Relaxed structures from a DFT study of the aqueous cleavage of the Si-O bond of Si(OH)2(O⁻)-OSiH3 (a cluster model of SiO2 in an alkali) by water; 3 further explicit waters

They can include metastable forms and fragments. Learned potentials proposed many of the starting structures.

The reactants' complex (13 H, 8 O and 2 Si atoms, charge -1, singlet), relaxed in B3LYP-D4 in a continuum of water:
23
pbc="F F F"
O 1.178 0.038 0.229
Si -0.017 -0.274 1.234
O -0.126 0.747 2.525
O 0.037 -1.757 1.951
O -1.471 -0.177 0.416
Si -1.954 0.114 -1.125
O -0.028 3.353 1.631
O 0.563 -3.698 0.073
O 1.345 2.515 -0.572
O 1.715 -1.814 -1.524
H -0.124 1.706 2.29
H 0.199 -2.512 1.334
H -3.432 0.001 -1.17
H -1.56 1.477 -1.563
H -1.365 -0.873 -2.067
H 0.443 3.154 0.78
H -0.91 3.655 1.366
H -0.256 -4.01 -0.34
H 0.973 -3.089 -0.596
H 1.289 1.537 -0.31
H 0.811 2.591 -1.377
H 1.513 -1.059 -0.876
H 1.176 -1.625 -2.307

The products' complex (13 H, 8 O and 2 Si atoms, charge -1, singlet), relaxed in B3LYP-D4 in a continuum of water:
23
pbc="F F F"
O -1.202 1.937 1.218
Si -0.63 2.229 -0.291
O -1.22 1.144 -1.358
O -1.073 3.75 -0.715
O -0.451 -1.248 -0.763
Si -0.839 -2.624 -1.512
O 1.921 -0.29 -0.31
O 1.886 -0.558 2.42
O -0.877 -0.674 1.808
O 1.008 2.276 -0.334
H -0.968 0.173 -1.184
H -1.999 4.007 -0.596
H -1.807 -2.412 -2.632
H -1.472 -3.617 -0.591
H 0.353 -3.305 -2.107
H 1.049 -0.752 -0.549
H 2.59 -0.617 -0.929
H 2.105 0.308 2.798
H 2.033 -0.455 1.449
H -0.763 -0.982 0.863
H 0.04 -0.67 2.161
H 1.456 1.393 -0.364
H -1.14 0.986 1.518

An intermediate (13 H, 8 O and 2 Si atoms, charge -1, singlet), relaxed in B3LYP-D4 in a continuum of water:
23
pbc="F F F"
O 0.355 -1.108 0.453
Si -0.035 0.431 1.061
O -0.504 1.67 -0.008
O 1.663 0.891 0.878
O -1.723 -0.084 1.21
Si -2.482 -1.519 1.288
O -0.453 -1.32 -2.254
O 0.044 0.801 2.71
O 0.535 1.322 -2.568
O 3.004 0.67 -1.432
H -1.467 1.691 -0.113
H 1.868 1.76 1.25
H -2.512 -2.235 -0.016
H -3.894 -1.282 1.696
H -1.874 -2.436 2.292
H -0.246 -1.358 -1.296
H -0.141 -0.423 -2.506
H -0.809 0.671 3.148
H 1.306 -1.232 0.319
H 0.136 1.533 -1.692
H 1.464 1.099 -2.331
H 2.534 0.723 -0.552
H 3.234 -0.265 -1.538
